Relaxed structures from a DFT study of these cases:
- Al on Ga's site near the interface of amorphous SiO2 on amorphous InGaZnO4 (model 2)
- Al on Ga's site with added H near the interface of amorphous SiO2 on amorphous InGaZnO4 (model 2)

They can include metastable forms and reference structures, such as a clean host or a free molecule. Learned potentials proposed many of the starting structures, and made any amorphous part.

A periodic cell (Ga20HIn20O150Si35Zn20, charge +1), relaxed in r2SCAN:
246
Lattice="11 0 0 0 11 0 0 0 26.7144" pbc="T T T"
In 0.012 9.03 0.042
In 8.418 5.783 0.072
Zn 9.04 1.161 0.225
O 7.001 1.452 0.176
O 3.537 9.05 0.164
O 7.265 3.951 0.536
Zn 10.751 3.522 0.599
O 6.721 6.897 0.721
O 6.799 9.472 0.893
Zn 5.898 0.158 0.959
O 9.768 10.542 0.964
Ga 2.558 10.517 1.114
Zn 2.673 7.561 1.237
O 9.757 7.804 1.279
Zn 2.385 2.546 1.702
O 3.967 6.235 1.687
O 4.241 0.056 1.803
O 9.578 2.418 1.799
O 1.448 9.185 1.837
O 1.044 4.072 2.011
O 9.101 5.325 2.083
O 1.644 0.851 2.178
In 8.503 9.223 2.219
Zn 10.732 6.544 2.327
Zn 10.589 0.724 2.414
In 7.916 3.44 2.57
In 5.743 6.646 2.562
O 1.503 6.835 2.938
O 3.512 3.303 3.009
In 2.84 5.236 3.17
O 6.622 2.026 3.385
O 7.485 7.638 3.416
Ga 4.573 10.272 3.469
O 8.912 10.852 3.455
O 6.78 5.071 3.628
Ga 1.63 8.585 3.64
O 3.529 8.777 3.743
In 0.069 3.554 3.764
Ga 8.518 5.996 3.812
O 6.367 10.198 3.775
Zn 4.834 2.392 4.022
Zn 1.937 0.85 4.264
O 0.16 1.591 4.279
Ga 7.386 0.675 4.407
O 9.175 4.062 4.4
O 4.457 6.25 4.407
O 10.093 6.731 4.418
O 3.871 0.623 4.518
O 0.878 9.987 4.684
O 1.545 4.636 5.067
Zn 6.924 8.674 5.077
Zn 10.043 10.963 5.07
Ga 5.768 5.151 5.302
Ga 3.766 7.706 5.444
O 1.828 7.74 5.541
O 4.612 3.648 5.607
O 8.679 1.304 5.651
O 8.486 9.464 5.923
O 5.071 9.014 5.976
Ga 2.808 3.658 6.105
In 0.265 6.28 6.097
O 6.667 6.746 6.109
O 6.205 0.985 6.252
O 2.377 1.842 6.252
In 9.042 3.254 6.391
O 7.069 4.241 6.387
Ga 1.168 9.366 6.449
In 4.356 0.052 6.522
O 0.043 0.05 6.984
O 3.996 6.702 7.047
O 9.555 5.338 7.141
Zn 6.129 2.742 7.248
Zn 7.853 0.488 7.296
Ga 7.737 5.807 7.316
O 2.69 9.92 7.269
Ga 0.978 1.633 7.425
O 10.879 3.07 7.434
O 10.906 8.345 7.442
Zn 5.604 7.756 7.499
Ga 9.044 8.788 7.5
H 10.37 10.875 7.677
O 2.822 4.129 7.876
O 8.044 2.346 8.129
O 1.071 6.106 8.182
Ga 2.974 5.966 8.36
O 8.165 7.444 8.368
O 8.739 10.301 8.522
O 4.419 0.625 8.591
Zn 10.965 4.553 8.703
Zn 3.364 2.543 8.877
O 5.403 3.079 8.998
O 5.442 8.793 9.039
O 1.684 1.462 9.101
O 7.166 5.277 9.056
Ga 0.648 7.823 9.232
In 3.533 9.726 9.185
O 2.563 7.765 9.562
Ga 8.597 2.697 9.825
O 4.16 5.771 9.82
Ga 8.692 6.176 9.813
Ga 5.645 4.656 9.925
O 0.47 9.573 10.051
Zn 9.784 10.562 10.124
O 9.961 1.509 10.18
O 9.471 4.387 10.168
O 10.305 7.066 10.225
In 5.277 1.347 10.425
Ga 0.689 1.998 10.535
In 6.839 8.805 10.519
O 1.036 3.817 10.841
O 3.697 2.65 10.851
O 7.34 2.123 11.098
Ga 3.666 7.074 11.149
O 3.465 10.576 11.075
O 7.869 7.046 11.227
O 6.036 10.624 11.351
O 8.625 9.684 11.486
Ga 2.732 3.907 11.674
In 1.545 10.106 11.743
O 5.903 4.721 11.754
Zn 10.566 4.656 11.931
O 5.301 7.863 11.883
O 0.911 1.099 12.108
O 2.982 5.674 12.257
In 9.648 7.925 12.252
O 2.7 8.252 12.31
In 7.574 0.376 12.484
Zn 6.925 3.366 12.668
In 6.697 6.348 12.836
O 10.776 6.292 12.849
In 4.336 9.657 12.819
Zn 1.463 7.016 13.199
O 0.274 9.072 13.285
O 2.592 3.397 13.437
O 6.176 1.837 13.508
O 8.08 4.714 13.54
O 10.339 3.453 13.617
O 8.996 0.691 13.827
O 8.157 7.577 13.839
O 2.427 10.478 13.81
In 0.949 2.089 13.908
O 5.616 10.474 14.2
In 3.455 5.049 14.293
O 5.266 6.204 14.423
Si 1.115 9.84 14.485
Si 9.177 4.085 14.593
Si 5.608 0.99 14.782
O 0.163 0.063 15.006
O 2.16 6.479 15.094
Si 9.519 10.976 15.149
O 4.144 1.516 15.244
O 8.959 9.49 15.343
O 8.297 3.015 15.436
Si 8.159 8.102 15.373
O 4.01 8.228 15.599
O 1.637 2.471 15.749
Si 5.285 7.23 15.719
O 1.408 8.883 15.742
O 9.854 5.011 15.758
O 6.589 8.14 15.802
O 6.593 1.148 16.069
Si 2.508 7.752 16.06
Si 3.161 2.4 16.159
O 3.884 3.969 16.169
O 9.186 0.785 16.494
Si 7.983 1.856 16.513
O 8.86 7.226 16.512
O 5.076 6.218 16.964
Si 9.401 5.83 17.092
Si 4.651 4.737 17.445
O 2.549 7.519 17.639
O 3.174 1.937 17.69
O 5.925 3.888 17.866
O 8.239 5.061 17.912
O 7.98 2.42 18.021
O 10.562 6.167 18.164
O 0.752 0.776 18.42
Si 7.404 3.831 18.533
O 3.631 4.821 18.664
Si 2.02 1.765 18.806
Si 2.575 7.917 19.211
O 1.401 3.184 19.266
O 9.866 9.773 19.265
O 2.993 9.453 19.47
Si 10.857 0.047 19.576
Si 10.853 6.544 19.725
O 1.127 7.529 19.788
O 2.891 1.079 19.991
O 3.649 7.037 20.017
O 7.372 3.868 20.139
Si 3.794 5.446 20.163
O 9.93 1.134 20.366
O 9.681 7.422 20.44
O 0.122 5.142 20.513
Si 2.558 10.599 20.544
Si 9.286 8.987 20.611
O 0.961 10.5 20.642
Si 1.257 3.987 20.666
O 5.257 5.232 20.735
O 2.65 4.736 21.045
O 7.694 9.053 20.971
Si 6.497 4.447 21.377
Si 9.398 0.588 21.807
O 0.987 2.859 21.793
O 9.82 9.973 21.845
O 7.775 0.544 21.907
O 3.191 10.475 21.996
O 7.35 5.476 22.25
Si 7.241 10.018 22.229
O 5.882 3.245 22.26
O 5.65 9.882 22.332
O 10.049 1.506 22.962
Si 4.4 10.615 23.033
Si 0.47 2.259 23.191
O 4.87 1.111 23.398
O 9.631 4.985 23.4
O 8.826 7.404 23.362
Si 8.271 5.879 23.512
Si 5.317 2.635 23.623
O 7.844 9.732 23.718
O 1.401 1.216 24.038
O 3.969 3.381 24.195
O 0.486 3.479 24.239
O 0.951 6.012 24.284
Si 8.883 8.668 24.373
O 3.889 9.931 24.397
Si 10.79 4.896 24.494
O 6.471 2.815 24.763
O 3.219 7.358 24.816
O 10.323 9.172 24.825
O 7.564 5.632 24.916
Si 2.062 6.38 25.399
O 5.587 8.323 25.443
Si 4.005 8.667 25.381
Si 1.227 1.268 25.662
Si 3.48 3.536 25.724
O 8.178 8.181 25.787
O 2.759 4.967 25.931
O 10.25 4.916 26.048
O 10.809 1.835 26.209
O 2.403 2.365 26.266
O 1.552 10.81 26.278
Si 6.383 2.91 26.381
Si 6.748 8.245 26.528
O 1.308 7.155 26.605
O 4.777 3.191 26.685

A periodic cell (Ga20HIn20O150Si35Zn20, net moment 1 μB), relaxed in r2SCAN:
246
Lattice="11 0 0 0 11 0 0 0 26.7144" pbc="T T T"
O 6.978 1.456 0.142
In 8.392 5.796 0.091
In 10.992 9.045 0.06
Zn 9.013 1.164 0.228
O 3.521 9.071 0.155
O 7.237 3.961 0.526
Zn 10.706 3.531 0.613
O 6.702 6.927 0.738
O 6.793 9.503 0.928
Zn 5.897 0.2 1.011
O 9.747 10.557 0.997
Ga 2.544 10.538 1.105
Zn 2.655 7.578 1.239
O 9.736 7.815 1.287
Zn 2.328 2.573 1.71
O 3.942 6.253 1.687
O 4.226 0.058 1.817
O 9.517 2.42 1.778
O 1.442 9.19 1.808
O 1.002 4.098 2.009
O 9.062 5.338 2.092
O 1.62 0.863 2.156
In 8.5 9.231 2.269
Zn 10.557 0.756 2.428
Zn 10.695 6.57 2.37
In 7.867 3.442 2.58
In 5.707 6.683 2.583
O 3.511 3.329 2.96
O 1.475 6.858 2.975
In 2.82 5.251 3.177
O 6.572 1.982 3.335
O 7.458 7.655 3.452
Ga 4.535 10.271 3.483
O 8.892 10.838 3.538
O 6.721 5.077 3.633
Ga 1.618 8.618 3.628
O 3.519 8.757 3.725
In 0.034 3.652 3.798
Ga 8.472 5.997 3.832
O 6.315 10.175 3.86
Zn 4.798 2.404 4.008
O 0.144 1.67 4.231
Zn 1.905 0.87 4.251
Ga 7.331 0.682 4.448
O 9.106 4.096 4.399
O 4.414 6.274 4.417
O 10.05 6.759 4.425
O 3.835 0.63 4.523
O 0.889 10.036 4.602
Zn 10.054 0.16 5.112
O 1.53 4.674 5.079
Zn 6.87 8.678 5.131
Ga 5.703 5.156 5.315
Ga 3.683 7.7 5.462
O 8.611 1.395 5.643
O 4.551 3.648 5.588
O 1.778 7.849 5.62
Ga 2.753 3.642 6.12
In 0.218 6.327 6.127
O 6.632 6.788 6.101
O 4.866 9.058 6.098
O 8.249 9.604 6.129
O 6.174 1.013 6.246
O 2.321 1.821 6.26
In 8.985 3.308 6.413
O 6.996 4.279 6.423
Ga 0.956 9.473 6.423
In 4.322 0.12 6.536
O 10.935 0.02 6.897
O 3.961 6.63 7.031
O 9.507 5.359 7.139
Zn 7.867 0.429 7.298
Ga 0.796 1.584 7.333
Zn 6.135 2.727 7.279
Ga 7.701 5.845 7.332
O 10.846 3.113 7.405
O 10.813 8.33 7.446
Zn 5.544 7.71 7.492
O 2.445 10.052 7.516
Ga 9.004 8.857 7.591
O 2.769 4.095 7.897
O 8.026 2.307 8.133
H 2.049 10.778 8.059
O 1.057 6.118 8.197
Ga 2.956 5.928 8.378
O 8.165 7.433 8.398
O 4.42 0.519 8.617
Zn -0.001 4.535 8.731
O 8.377 10.16 8.802
Zn 3.322 2.492 8.855
O 1.643 1.368 8.987
O 5.367 3.034 9.02
O 7.163 5.254 9.071
O 5.494 8.598 9.11
Ga 0.658 7.821 9.23
In 3.716 9.598 9.313
O 2.595 7.737 9.56
Ga 8.601 2.689 9.819
O 4.121 5.693 9.843
Ga 8.701 6.165 9.828
Ga 5.644 4.63 9.925
O 0.521 9.58 10.01
Zn 9.851 10.575 10.036
O 9.983 1.509 10.121
O 9.473 4.382 10.17
O 10.319 7.072 10.239
In 7.128 8.945 10.289
In 5.268 1.323 10.463
Ga 0.726 1.947 10.479
O 3.607 2.554 10.829
O 1.035 3.779 10.793
O 7.364 2.131 11.111
O 3.515 10.566 11.13
Ga 3.683 7.029 11.172
O 7.878 7.102 11.205
O 6.118 10.582 11.291
O 8.775 9.728 11.543
Ga 2.729 3.885 11.645
In 1.566 10.072 11.748
O 5.892 4.704 11.758
Zn 10.569 4.627 11.918
O 5.26 7.812 11.932
O 0.91 1.065 12.071
O 2.953 5.644 12.259
In 9.661 7.912 12.27
O 2.673 8.227 12.296
In 7.628 0.366 12.454
Zn 6.942 3.366 12.674
In 6.681 6.383 12.784
In 4.382 9.587 12.831
O 10.769 6.254 12.858
Zn 1.45 6.996 13.195
O 0.29 9.036 13.313
O 2.607 3.364 13.414
O 6.175 1.819 13.485
O 8.094 4.715 13.527
O 10.354 3.439 13.618
O 8.161 7.558 13.845
O 2.431 10.464 13.819
O 8.986 0.727 13.862
In 0.961 2.059 13.875
O 5.633 10.455 14.206
In 3.464 5.027 14.27
O 5.286 6.16 14.431
Si 1.124 9.822 14.497
Si 9.188 4.086 14.579
Si 5.623 0.976 14.765
O 0.162 0.042 15.012
O 2.166 6.454 15.097
O 4.16 1.5 15.243
Si 9.518 10.978 15.156
O 8.936 9.498 15.342
O 8.308 3.027 15.442
Si 8.158 8.097 15.368
O 4.021 8.199 15.589
O 1.643 2.444 15.725
Si 5.295 7.196 15.712
O 9.858 5.016 15.751
O 6.593 8.114 15.813
O 1.426 8.873 15.761
O 6.606 1.152 16.057
Si 3.165 2.381 16.141
Si 2.519 7.73 16.053
O 3.881 3.953 16.166
O 9.195 0.785 16.51
Si 7.993 1.859 16.506
O 8.879 7.241 16.516
O 5.08 6.201 16.973
Si 9.397 5.83 17.08
Si 4.642 4.721 17.44
O 2.566 7.5 17.636
O 3.166 1.929 17.679
O 5.91 3.872 17.885
O 8.22 5.068 17.891
O 7.981 2.424 18.017
O 10.55 6.15 18.169
O 0.744 0.772 18.408
Si 7.4 3.834 18.526
O 3.619 4.816 18.659
Si 2.012 1.762 18.792
Si 2.573 7.911 19.201
O 1.392 3.179 19.259
O 9.855 9.77 19.261
O 2.993 9.447 19.462
Si 10.85 0.042 19.564
Si 10.849 6.543 19.72
O 1.117 7.537 19.769
O 2.88 1.076 19.979
O 3.631 7.03 20.027
O 7.384 3.884 20.136
Si 3.791 5.439 20.155
O 9.928 1.134 20.352
O 9.68 7.421 20.444
O 0.132 5.148 20.515
Si 2.553 10.595 20.53
Si 9.281 8.986 20.611
O 0.955 10.489 20.626
Si 1.257 3.982 20.661
O 5.26 5.238 20.716
O 2.658 4.717 21.042
O 7.69 9.049 20.973
Si 6.496 4.456 21.37
Si 9.387 0.594 21.793
O 0.976 2.855 21.784
O 9.814 9.981 21.839
O 7.764 0.546 21.881
O 3.185 10.477 21.983
O 5.868 3.251 22.241
Si 7.234 10.023 22.223
O 7.334 5.487 22.257
O 5.643 9.885 22.32
O 10.025 1.522 22.946
Si 4.393 10.62 23.022
Si 0.449 2.27 23.186
O 4.865 1.118 23.379
O 9.616 5.015 23.4
O 8.797 7.428 23.369
Si 8.252 5.9 23.522
Si 5.303 2.645 23.609
O 7.838 9.759 23.714
O 1.373 1.225 24.03
O 3.95 3.383 24.177
O 0.461 3.495 24.224
O 0.941 6.022 24.283
Si 8.863 8.69 24.386
O 3.88 9.935 24.381
Si 10.773 4.914 24.498
O 6.458 2.836 24.743
O 3.218 7.369 24.814
O 10.306 9.189 24.835
O 7.548 5.655 24.925
Si 2.055 6.392 25.398
Si 3.998 8.682 25.382
O 5.582 8.357 25.459
Si 1.201 1.281 25.657
Si 3.461 3.539 25.71
O 8.156 8.217 25.799
O 2.754 4.976 25.914
O 10.226 4.927 26.045
O 10.782 1.845 26.198
O 2.376 2.379 26.246
O 1.534 10.823 26.265
Si 6.366 2.919 26.364
O 1.299 7.165 26.6
Si 6.735 8.281 26.558
O 4.759 3.189 26.661

A periodic cell (Ga20HIn20O150Si35Zn20, net moment 1 μB), relaxed in r2SCAN:
246
Lattice="11 0 0 0 11 0 0 0 26.7144" pbc="T T T"
In 0.007 9.02 0.036
In 8.428 5.8 0.09
Zn 9.033 1.147 0.217
O 6.994 1.451 0.152
O 3.527 9.043 0.152
O 7.259 3.957 0.525
Zn 10.738 3.511 0.605
O 6.716 6.909 0.712
O 6.796 9.486 0.886
Zn 5.907 0.179 0.995
O 9.765 10.527 0.953
Ga 2.55 10.513 1.108
Zn 2.665 7.555 1.237
O 9.74 7.774 1.248
Zn 2.368 2.54 1.717
O 3.963 6.231 1.676
O 4.232 0.048 1.797
O 9.551 2.398 1.769
O 1.437 9.178 1.823
O 1.03 4.056 2.01
O 9.093 5.312 2.085
O 1.632 0.841 2.164
In 8.5 9.21 2.216
Zn 10.716 6.541 2.342
Zn 10.572 0.725 2.415
In 7.907 3.432 2.566
In 5.735 6.648 2.56
O 1.499 6.831 2.923
O 3.537 3.311 2.971
In 2.841 5.233 3.171
O 6.609 2.003 3.353
O 7.484 7.63 3.409
O 8.905 10.846 3.443
Ga 4.563 10.264 3.467
O 6.766 5.063 3.622
Ga 1.623 8.58 3.636
O 3.522 8.767 3.725
In 0.074 3.567 3.793
Ga 8.507 5.981 3.821
O 6.36 10.19 3.763
Zn 4.827 2.386 4.013
Zn 1.922 0.839 4.266
O 0.148 1.588 4.261
Ga 7.375 0.669 4.402
O 9.157 4.056 4.394
O 4.45 6.248 4.405
O 10.088 6.724 4.406
O 3.86 0.621 4.507
O 0.869 9.986 4.673
O 1.558 4.638 5.063
Zn 6.917 8.667 5.073
Zn 10.031 10.956 5.067
Ga 5.76 5.147 5.303
Ga 3.759 7.703 5.442
O 1.825 7.742 5.53
O 8.67 1.303 5.64
O 4.609 3.637 5.598
O 8.485 9.453 5.909
O 5.06 9.014 5.965
Ga 2.808 3.649 6.108
In 0.261 6.283 6.099
O 6.662 6.746 6.108
O 6.199 0.982 6.241
O 2.364 1.833 6.247
In 9.032 3.253 6.391
O 7.057 4.24 6.394
Ga 1.159 9.366 6.444
In 4.344 0.056 6.518
O 0.033 0.047 6.977
O 3.992 6.7 7.049
O 9.543 5.338 7.148
Zn 7.843 0.49 7.29
Zn 6.117 2.737 7.253
Ga 7.725 5.809 7.324
O 2.68 9.919 7.264
Ga 0.969 1.626 7.428
O 10.873 3.067 7.43
O 10.905 8.335 7.437
Zn 5.595 7.764 7.498
Ga 9.044 8.783 7.491
H 10.342 10.871 7.658
O 2.826 4.121 7.878
O 8.039 2.343 8.129
O 1.073 6.104 8.193
Ga 2.975 5.957 8.364
O 8.157 7.454 8.377
O 8.779 10.318 8.491
O 4.408 0.632 8.588
Zn 10.954 4.555 8.693
Zn 3.364 2.535 8.88
O 5.406 3.074 9.01
O 5.437 8.807 9.037
O 1.674 1.462 9.107
O 7.162 5.281 9.068
Ga 0.653 7.819 9.234
In 3.521 9.731 9.183
O 2.569 7.763 9.572
Ga 8.595 2.702 9.823
O 4.156 5.763 9.828
Ga 8.693 6.18 9.817
Ga 5.642 4.651 9.935
O 0.487 9.573 10.051
Zn 9.803 10.559 10.107
O 9.952 1.511 10.197
O 9.469 4.391 10.173
O 10.307 7.071 10.234
In 5.262 1.331 10.435
Ga 0.683 2.003 10.541
In 6.838 8.802 10.517
O 3.689 2.651 10.858
O 1.032 3.818 10.859
O 7.342 2.132 11.105
Ga 3.664 7.083 11.146
O 3.473 10.594 11.078
O 7.875 7.046 11.239
O 6.044 10.618 11.383
O 8.642 9.69 11.477
Ga 2.732 3.917 11.675
In 1.552 10.113 11.749
O 5.89 4.722 11.772
Zn 10.563 4.667 11.93
O 5.302 7.858 11.886
O 0.905 1.101 12.115
O 2.973 5.688 12.259
In 9.652 7.931 12.251
O 2.707 8.266 12.32
In 7.62 0.396 12.452
Zn 6.912 3.364 12.674
In 6.697 6.353 12.84
In 4.356 9.671 12.811
O 10.773 6.296 12.866
Zn 1.461 7.031 13.193
O 0.281 9.076 13.305
O 2.6 3.408 13.445
O 6.2 1.817 13.521
O 10.334 3.453 13.627
O 8.066 4.712 13.563
O 2.428 10.496 13.822
O 8.995 0.691 13.853
In 0.956 2.1 13.907
O 8.159 7.584 13.852
O 5.587 10.46 14.248
In 3.462 5.07 14.283
O 5.272 6.22 14.442
Si 1.123 9.852 14.497
Si 9.174 4.082 14.601
Si 5.614 0.982 14.792
O 0.168 0.068 15.03
O 2.163 6.49 15.102
O 4.157 1.543 15.245
Si 9.526 10.976 15.168
Si 8.163 8.105 15.383
O 8.973 9.487 15.372
O 8.302 3.015 15.46
O 4.015 8.236 15.634
Si 5.293 7.242 15.737
O 1.64 2.482 15.754
O 9.857 5.008 15.767
O 6.597 8.151 15.827
O 1.419 8.9 15.761
O 6.593 1.145 16.089
Si 2.51 7.758 16.069
Si 3.167 2.418 16.153
O 3.885 3.988 16.175
O 9.187 0.781 16.517
Si 7.983 1.85 16.526
O 8.857 7.223 16.525
O 5.092 6.229 16.986
Si 9.405 5.827 17.096
Si 4.656 4.746 17.449
O 2.538 7.51 17.649
O 3.181 1.95 17.686
O 5.926 3.893 17.874
O 8.251 5.058 17.928
O 7.977 2.415 18.037
O 10.57 6.168 18.167
O 0.756 0.783 18.41
Si 7.405 3.83 18.539
O 3.636 4.827 18.671
Si 2.023 1.773 18.794
Si 2.571 7.918 19.216
O 1.4 3.19 19.26
O 9.871 9.774 19.252
O 2.99 9.455 19.468
Si 10.858 0.052 19.562
Si 10.853 6.546 19.726
O 1.124 7.534 19.802
O 2.891 1.085 19.98
O 3.644 7.041 20.028
O 7.37 3.872 20.146
Si 3.794 5.45 20.168
O 9.927 1.138 20.348
O 9.676 7.424 20.433
O 0.122 5.144 20.515
Si 2.558 10.607 20.536
Si 9.285 8.991 20.598
O 0.96 10.509 20.633
Si 1.256 3.987 20.664
O 5.256 5.242 20.744
O 2.649 4.736 21.046
O 7.692 9.06 20.953
Si 6.492 4.447 21.384
Si 9.393 0.594 21.79
O 0.985 2.852 21.781
O 9.818 9.98 21.829
O 7.769 0.549 21.882
O 3.192 10.486 21.987
O 5.868 3.237 22.248
Si 7.238 10.023 22.213
O 7.342 5.47 22.265
O 5.648 9.883 22.316
O 10.04 1.512 22.945
Si 4.4 10.613 23.028
Si 0.466 2.257 23.183
O 8.81 7.414 23.348
O 4.879 1.105 23.4
O 9.632 4.997 23.395
Si 8.27 5.886 23.52
Si 5.313 2.634 23.62
O 7.849 9.747 23.698
O 1.393 1.211 24.025
O 3.961 3.374 24.184
O 0.482 3.48 24.222
O 0.953 6.008 24.272
Si 8.877 8.677 24.364
O 3.88 9.92 24.38
Si 10.789 4.896 24.493
O 6.472 2.829 24.749
O 3.224 7.35 24.8
O 10.323 9.168 24.809
O 7.576 5.646 24.928
Si 2.064 6.376 25.389
O 5.584 8.331 25.432
Si 4.001 8.662 25.374
Si 1.222 1.263 25.653
Si 3.474 3.528 25.717
O 8.166 8.205 25.773
O 2.758 4.962 25.916
O 10.251 4.91 26.043
O 10.802 1.829 26.187
O 2.397 2.359 26.248
O 1.551 10.805 26.262
Si 6.383 2.915 26.371
Si 6.742 8.258 26.525
O 1.31 7.155 26.588
O 4.775 3.186 26.667

A periodic cell (Ga20HIn20O150Si35Zn20, charge -1), relaxed in r2SCAN:
246
Lattice="11 0 0 0 11 0 0 0 26.7144" pbc="T T T"
In 8.38 5.729 0.103
O 3.518 9.037 0.14
In 10.987 8.999 0.092
Zn 9.018 1.113 0.245
O 6.969 1.398 0.157
O 7.233 3.9 0.538
Zn 10.708 3.479 0.627
O 6.698 6.873 0.735
O 6.81 9.45 0.922
Zn 5.907 0.136 1.05
O 9.743 10.51 1.012
Ga 2.54 10.495 1.119
Zn 2.667 7.533 1.242
O 9.721 7.782 1.317
Zn 2.34 2.517 1.747
O 3.963 6.211 1.682
O 4.222 0.013 1.82
O 9.516 2.362 1.775
O 1.442 9.142 1.812
O 1.004 4.029 2.017
O 9.06 5.279 2.091
O 1.621 0.816 2.17
In 8.484 9.202 2.312
Zn 10.69 6.52 2.373
Zn 10.558 0.703 2.469
In 7.881 3.38 2.609
In 5.722 6.614 2.599
O 3.561 3.311 2.923
O 1.493 6.796 2.909
In 2.847 5.217 3.203
O 6.597 1.952 3.417
O 7.463 7.587 3.467
Ga 4.559 10.232 3.495
Ga 1.622 8.541 3.641
O 8.93 10.815 3.556
O 6.739 5.021 3.654
O 3.523 8.729 3.715
O 6.366 10.154 3.747
In 0.063 3.593 3.817
Ga 8.484 5.919 3.858
Zn 4.798 2.374 4.03
Zn 1.913 0.8 4.311
O 0.161 1.614 4.252
O 9.131 4.003 4.393
O 4.433 6.238 4.408
O 10.081 6.667 4.394
O 3.862 0.599 4.526
Ga 7.352 0.616 4.504
O 0.907 9.979 4.601
O 1.537 4.615 5.069
Zn 6.863 8.614 5.121
Zn 10.088 0.056 5.169
Ga 5.706 5.111 5.354
O 1.777 7.725 5.517
Ga 3.71 7.691 5.464
O 4.516 3.637 5.577
O 8.651 1.303 5.716
O 5.047 8.97 5.957
O 8.354 9.462 6.009
In 0.211 6.302 6.149
Ga 2.736 3.601 6.163
O 6.609 6.642 6.183
O 6.219 0.86 6.272
O 2.363 1.777 6.319
In 9.079 3.23 6.444
O 7.03 4.138 6.389
Ga 1.083 9.443 6.443
In 4.312 0.017 6.547
O 0.03 10.956 6.924
O 9.492 5.302 7.03
O 3.978 6.651 7.019
Zn 6.184 2.602 7.236
O 2.706 9.777 7.225
Zn 7.957 0.411 7.387
O 10.934 3.029 7.423
Ga 7.672 5.65 7.393
O 10.845 8.277 7.382
Ga 0.906 1.462 7.483
Zn 5.556 7.726 7.54
Ga 9.002 8.702 7.503
O 2.675 4.147 7.913
O 8.123 2.3 8.202
O 1.069 6.123 8.213
O 8.095 7.304 8.327
Ga 3.014 5.958 8.388
O 4.307 0.561 8.599
O 8.418 10.019 8.712
O 5.246 3.036 8.794
Zn 0.262 4.399 8.786
Zn 3.287 2.535 8.88
O 5.416 8.786 9.069
O 1.607 1.575 9.191
O 7.237 4.978 9.211
Ga 0.745 7.804 9.184
In 3.464 9.684 9.204
H 10.364 0.871 9.397
O 2.66 7.664 9.539
Ga 8.312 3.208 9.807
O 4.266 5.749 9.783
Ga 8.761 6.313 9.808
O 0.89 9.611 9.845
Zn 10.044 10.352 9.823
O 9.614 4.671 10.041
Ga 5.52 4.384 10.076
O 10.251 7.449 10.153
In 7.064 9.07 10.301
In 5.174 1.291 10.43
Ga 0.247 1.898 10.493
O 3.902 2.965 10.823
O 0.935 3.742 10.778
O 6.902 2.606 10.926
O 9.447 2.263 11.054
Ga 3.77 7.058 11.11
O 3.643 10.661 11.12
O 7.871 7.227 11.164
O 6.408 10.829 11.227
O 8.955 9.857 11.401
Ga 2.59 3.902 11.607
In 1.639 10.177 11.72
Zn 10.458 4.586 11.912
O 5.729 4.883 11.903
O 5.315 7.93 11.883
In 8.086 0.837 11.985
O 0.821 1.081 12.052
O 2.885 5.702 12.16
In 9.661 8.03 12.24
O 2.731 8.297 12.232
O 10.747 6.311 12.704
Zn 6.716 3.481 12.772
In 6.706 6.492 12.769
In 4.387 9.62 12.847
Zn 1.445 7.031 13.049
O 0.325 9.064 13.246
O 6.218 1.814 13.435
O 2.523 3.426 13.382
O 8.065 4.772 13.506
O 10.335 3.501 13.672
O 8.891 0.737 13.828
O 8.182 7.629 13.842
O 2.411 10.529 13.792
In 0.902 2.089 13.859
In 3.487 5.089 14.148
O 5.505 10.454 14.283
O 5.264 6.257 14.41
Si 1.105 9.864 14.451
Si 9.136 4.14 14.578
Si 5.642 0.996 14.703
O 0.125 0.076 14.943
O 2.168 6.508 14.994
Si 9.476 0.024 15.099
O 4.196 1.619 15.172
O 8.234 3.102 15.44
Si 8.146 8.155 15.371
O 8.956 9.534 15.379
O 3.992 8.256 15.61
O 1.638 2.44 15.696
Si 5.271 7.263 15.706
O 1.399 8.915 15.719
O 9.805 5.074 15.751
O 6.574 8.175 15.796
O 6.596 1.156 16.03
Si 2.482 7.754 15.994
Si 3.17 2.436 16.08
O 3.842 4.034 16.112
O 9.202 0.861 16.451
Si 7.963 1.89 16.468
O 8.82 7.281 16.542
O 5.072 6.254 16.963
Si 9.357 5.872 17.086
Si 4.628 4.762 17.387
O 3.182 1.979 17.626
O 2.488 7.48 17.58
O 5.902 3.904 17.808
O 8.21 5.095 17.927
O 7.956 2.437 17.994
O 10.535 6.179 18.157
O 0.765 0.78 18.384
Si 7.369 3.843 18.497
O 3.637 4.814 18.639
Si 2.044 1.77 18.744
Si 2.56 7.899 19.141
O 9.892 9.768 19.25
O 1.413 3.17 19.253
O 2.97 9.441 19.392
Si 10.874 0.054 19.543
Si 10.851 6.533 19.71
O 1.134 7.507 19.774
O 2.927 1.063 19.914
O 3.655 7.043 19.95
O 7.316 3.86 20.11
Si 3.793 5.454 20.126
O 9.937 1.132 20.335
O 9.7 7.42 20.447
O 0.115 5.123 20.49
Si 2.58 10.592 20.477
Si 1.263 3.979 20.647
Si 9.313 8.988 20.599
O 0.983 10.522 20.614
O 5.238 5.253 20.752
O 2.644 4.755 21.013
O 7.721 9.049 20.962
Si 6.472 4.436 21.369
Si 9.412 0.588 21.782
O 1.011 2.855 21.784
O 9.848 9.979 21.827
O 7.79 0.533 21.893
O 3.235 10.45 21.919
O 5.851 3.232 22.25
Si 7.268 10.004 22.227
O 7.348 5.44 22.25
O 5.679 9.856 22.325
O 10.053 1.519 22.929
Si 4.409 10.58 23
Si 0.481 2.254 23.182
O 4.864 1.081 23.369
O 9.626 4.967 23.405
O 8.802 7.38 23.369
Si 8.259 5.85 23.523
Si 5.298 2.608 23.616
O 7.877 9.724 23.711
O 1.388 1.195 24.028
O 3.945 3.34 24.186
O 0.489 3.469 24.229
O 0.94 5.992 24.287
O 3.875 9.876 24.34
Si 8.878 8.636 24.394
Si 10.781 4.877 24.509
O 6.454 2.781 24.752
O 3.228 7.323 24.81
O 7.553 5.598 24.923
O 10.321 9.123 24.852
Si 2.059 6.357 25.401
Si 4.001 8.644 25.373
O 5.588 8.327 25.457
Si 1.202 1.243 25.659
Si 3.455 3.497 25.721
O 8.158 8.157 25.793
O 2.754 4.938 25.914
O 10.228 4.881 26.052
O 10.775 1.805 26.182
O 2.37 2.342 26.251
O 1.535 10.788 26.269
Si 6.361 2.86 26.378
O 1.305 7.13 26.598
Si 6.74 8.229 26.559
O 4.756 3.142 26.664
